Relaxed structures: P63/mmc GaSe(0001) on F-43m BeSe(111)A

4 cells of GaSe(0001) on 4 of BeSe(111)A, with [2-1-10] along [10-1]; the film is strained by −3.0% and −3.0% in the plane and +1.8% along its normal. The learned potential PET-MAD placed the film on the substrate, for up to three pairs of terminations. DFT then relaxed up to 6 Å on each side of the interface, with the rest of the substrate held and the rest of the film rigid, and the same atoms of each slab alone.

The interface (32 Be, 24 Ga and 56 Se atoms), relaxed in r2SCAN+rVV10:
112
Lattice="7.291 0 0 3.6455 6.3142 0 0 0 60.48" pbc="T T F"
Se 5.47 1.049 7.642
Be 1.828 3.153 7.578
Se 1.827 1.054 7.676
Se 3.643 4.205 7.677
Se 7.3 4.203 7.676
Be 3.772 2.031 8.546
Be 7.172 2.031 8.542
Be 9.114 5.4 8.546
Be 5.473 5.257 8.616
Se 3.65 2.103 10.775
Se 7.291 2.102 10.772
Se 5.47 5.261 10.792
Se 9.116 5.264 10.775
Be 3.667 0.012 11.517
Be 7.273 0.012 11.517
Be 5.471 3.134 11.516
Be 1.823 3.156 11.51
Se 0 0 13.741
Se 3.646 0 13.741
Se 1.823 3.157 13.741
Se 5.468 3.157 13.741
Be 1.823 1.052 14.485
Be 5.468 1.052 14.485
Be 3.646 4.209 14.485
Be 7.291 4.209 14.485
Se 1.823 1.052 16.717
Se 5.468 1.052 16.717
Se 3.646 4.209 16.717
Se 7.291 4.209 16.717
Be 3.646 2.105 17.461
Be 7.291 2.105 17.461
Be 5.468 5.262 17.461
Be 9.114 5.262 17.461
Se 3.646 2.105 19.694
Se 7.291 2.105 19.694
Se 5.468 5.262 19.694
Se 9.114 5.262 19.694
Be 0 0 20.438
Be 3.646 0 20.438
Be 1.823 3.157 20.438
Be 5.468 3.157 20.438
Se 0 0 22.67
Se 3.646 0 22.67
Se 1.823 3.157 22.67
Se 5.468 3.157 22.67
Be 1.823 1.052 23.414
Be 5.468 1.052 23.414
Be 3.646 4.209 23.414
Be 7.291 4.209 23.414
Se 1.821 1.048 25.639
Se 5.477 1.048 25.639
Se 3.649 4.215 25.639
Se 7.295 4.209 25.637
Be 3.65 2.104 26.324
Be 7.295 2.105 26.412
Be 5.473 5.261 26.412
Be 9.117 5.26 26.412
Se 7.299 2.001 28.649
Se 3.653 2.103 28.611
Se 5.386 5.312 28.65
Se 9.21 5.312 28.649
Be 5.578 3.215 28.841
Be 9.02 3.215 28.841
Be 7.299 6.195 28.841
Se 0.006 0.004 31.792
Se 5.478 3.163 31.835
Se 9.116 3.163 31.834
Se 7.297 6.314 31.836
Ga 3.651 2.109 33.03
Ga 7.297 2.082 33.029
Ga 5.451 5.278 33.028
Ga 9.143 5.279 33.029
Ga 3.652 2.109 35.457
Ga 7.298 2.109 35.454
Ga 5.475 5.266 35.453
Ga 9.121 5.266 35.453
Se 0.007 0.004 36.662
Se 3.652 0.004 36.662
Se 1.83 3.161 36.662
Se 5.475 3.161 36.662
Se 3.652 2.109 39.961
Se 7.298 2.109 39.961
Se 5.475 5.266 39.961
Se 9.121 5.266 39.961
Ga 0.007 0.004 41.171
Ga 3.653 0.004 41.171
Ga 1.83 3.162 41.171
Ga 5.475 3.162 41.171
Ga 0.007 0.009 43.603
Ga 3.653 0.009 43.603
Ga 1.83 3.166 43.603
Ga 5.475 3.166 43.603
Se 3.652 2.114 44.814
Se 7.298 2.114 44.814
Se 5.475 5.271 44.814
Se 9.12 5.271 44.814
Se 0.009 0.01 48.115
Se 3.654 0.01 48.115
Se 1.832 3.167 48.115
Se 5.477 3.167 48.115
Ga 3.655 2.115 49.324
Ga 7.301 2.115 49.324
Ga 5.478 5.272 49.324
Ga 9.123 5.272 49.324
Ga 3.652 2.116 51.758
Ga 7.297 2.116 51.758
Ga 5.474 5.273 51.758
Ga 9.12 5.273 51.758
Se 0.007 0.012 52.968
Se 3.653 0.012 52.968
Se 1.83 3.169 52.968
Se 5.475 3.169 52.968

The strained slab of P63/mmc GaSe(0001) alone (24 Ga and 24 Se atoms), relaxed in r2SCAN+rVV10:
48
Lattice="7.291 0 0 3.6455 6.3142 0 0 0 34.56" pbc="T T F"
Se 0.007 0.009 6.7
Se 3.653 0.008 6.7
Se 1.83 3.166 6.699
Se 5.477 3.165 6.701
Ga 3.652 2.113 7.912
Ga 7.298 2.113 7.911
Ga 5.475 5.269 7.912
Ga 9.12 5.269 7.912
Ga 3.655 2.112 10.344
Ga 7.3 2.111 10.345
Ga 5.478 5.268 10.345
Ga 9.124 5.269 10.345
Se 0.009 0.007 11.555
Se 3.654 0.007 11.555
Se 1.832 3.164 11.555
Se 5.477 3.164 11.555
Se 3.654 2.112 14.854
Se 7.3 2.112 14.854
Se 5.477 5.269 14.854
Se 9.122 5.269 14.854
Ga 0.009 0.007 16.064
Ga 3.655 0.007 16.064
Ga 1.832 3.164 16.064
Ga 5.477 3.164 16.064
Ga 0.009 0.011 18.496
Ga 3.655 0.011 18.496
Ga 1.832 3.169 18.496
Ga 5.477 3.169 18.496
Se 3.654 2.117 19.707
Se 7.3 2.117 19.707
Se 5.477 5.274 19.707
Se 9.122 5.274 19.707
Se 0.011 0.013 23.008
Se 3.656 0.013 23.008
Se 1.834 3.17 23.008
Se 5.479 3.17 23.008
Ga 3.657 2.117 24.217
Ga 7.303 2.117 24.217
Ga 5.48 5.274 24.217
Ga 9.125 5.274 24.217
Ga 3.654 2.119 26.651
Ga 7.299 2.119 26.651
Ga 5.476 5.276 26.651
Ga 9.122 5.276 26.651
Se 0.009 0.015 27.861
Se 3.655 0.015 27.861
Se 1.832 3.172 27.861
Se 5.477 3.172 27.861

The interface (32 Be, 24 Ga and 56 Se atoms), relaxed in r2SCAN+rVV10:
112
Lattice="7.291 0 0 3.6455 6.3142 0 0 0 60.48" pbc="T T F"
Se 1.846 1.063 6.509
Se 5.451 1.058 6.503
Se 3.643 4.186 6.503
Be 7.292 1.642 7.431
Be 3.651 2.104 7.371
Be 5.066 5.489 7.43
Be 9.51 5.487 7.428
Se 3.647 2.105 9.605
Se 7.293 2.123 9.58
Se 5.487 5.253 9.581
Se 9.098 5.252 9.577
Be 0 0 10.333
Be 3.647 0.022 10.328
Be 1.843 3.148 10.328
Be 5.451 3.147 10.327
Se 0 0 12.555
Se 3.646 0 12.555
Se 1.823 3.157 12.555
Se 5.468 3.157 12.555
Be 1.823 1.052 13.299
Be 5.468 1.052 13.299
Be 3.646 4.209 13.299
Be 7.291 4.209 13.299
Se 1.823 1.052 15.531
Se 5.468 1.052 15.531
Se 3.646 4.209 15.531
Se 7.291 4.209 15.531
Be 3.646 2.105 16.276
Be 7.291 2.105 16.276
Be 5.468 5.262 16.276
Be 9.114 5.262 16.276
Se 3.646 2.105 18.508
Se 7.291 2.105 18.508
Se 5.468 5.262 18.508
Se 9.114 5.262 18.508
Be 0 0 19.252
Be 3.646 0 19.252
Be 1.823 3.157 19.252
Be 5.468 3.157 19.252
Se 0 0 21.484
Se 3.646 0 21.484
Se 1.823 3.157 21.484
Se 5.468 3.157 21.484
Be 1.823 1.052 22.229
Be 5.468 1.052 22.229
Be 3.646 4.209 22.229
Be 7.291 4.209 22.229
Se 1.815 1.049 24.423
Se 5.46 1.006 24.469
Se 3.6 4.228 24.469
Se 7.322 4.228 24.469
Be 3.648 2.108 25.115
Be 7.271 2.108 25.113
Be 5.46 5.244 25.112
Be 9.105 5.258 25.462
Se 3.643 2.104 27.316
Se 7.264 2.105 27.313
Se 5.453 5.239 27.311
Be 5.453 3.149 27.567
Se 9.098 5.253 27.934
Be 0.235 0.136 28.334
Be 3.376 0.136 28.337
Be 1.806 2.856 28.338
Se 1.802 1.038 29.789
Se 5.208 2.958 32.802
Se 8.854 2.981 32.839
Se 7.049 6.104 32.835
Se 10.67 6.111 32.822
Ga 3.386 1.906 34.022
Ga 7.031 1.907 34.022
Ga 5.209 5.061 34.022
Ga 8.861 5.069 34.062
Ga 3.388 1.905 36.454
Ga 7.03 1.904 36.454
Ga 5.208 5.059 36.455
Ga 8.856 5.063 36.472
Se 5.209 2.957 37.667
Se 8.855 2.957 37.667
Se 7.032 6.114 37.667
Se 10.678 6.114 37.667
Se 3.386 1.904 40.966
Se 7.032 1.904 40.966
Se 5.209 5.061 40.966
Se 8.855 5.061 40.966
Ga 5.209 2.957 42.176
Ga 8.855 2.957 42.176
Ga 7.032 6.114 42.176
Ga 10.678 6.114 42.176
Ga 5.209 2.961 44.608
Ga 8.855 2.961 44.608
Ga 7.032 6.118 44.608
Ga 10.678 6.118 44.608
Se 3.386 1.909 45.82
Se 7.032 1.909 45.82
Se 5.209 5.066 45.82
Se 8.855 5.066 45.82
Se 5.211 2.962 49.121
Se 8.857 2.962 49.121
Se 7.034 6.12 49.121
Se 10.679 6.12 49.121
Ga 3.389 1.91 50.33
Ga 7.035 1.91 50.33
Ga 5.212 5.067 50.33
Ga 8.858 5.067 50.33
Ga 3.386 1.911 52.763
Ga 7.031 1.911 52.763
Ga 5.208 5.069 52.763
Ga 8.854 5.069 52.763
Se 5.21 2.965 53.974
Se 8.855 2.965 53.974
Se 7.032 6.122 53.974
Se 10.678 6.122 53.974
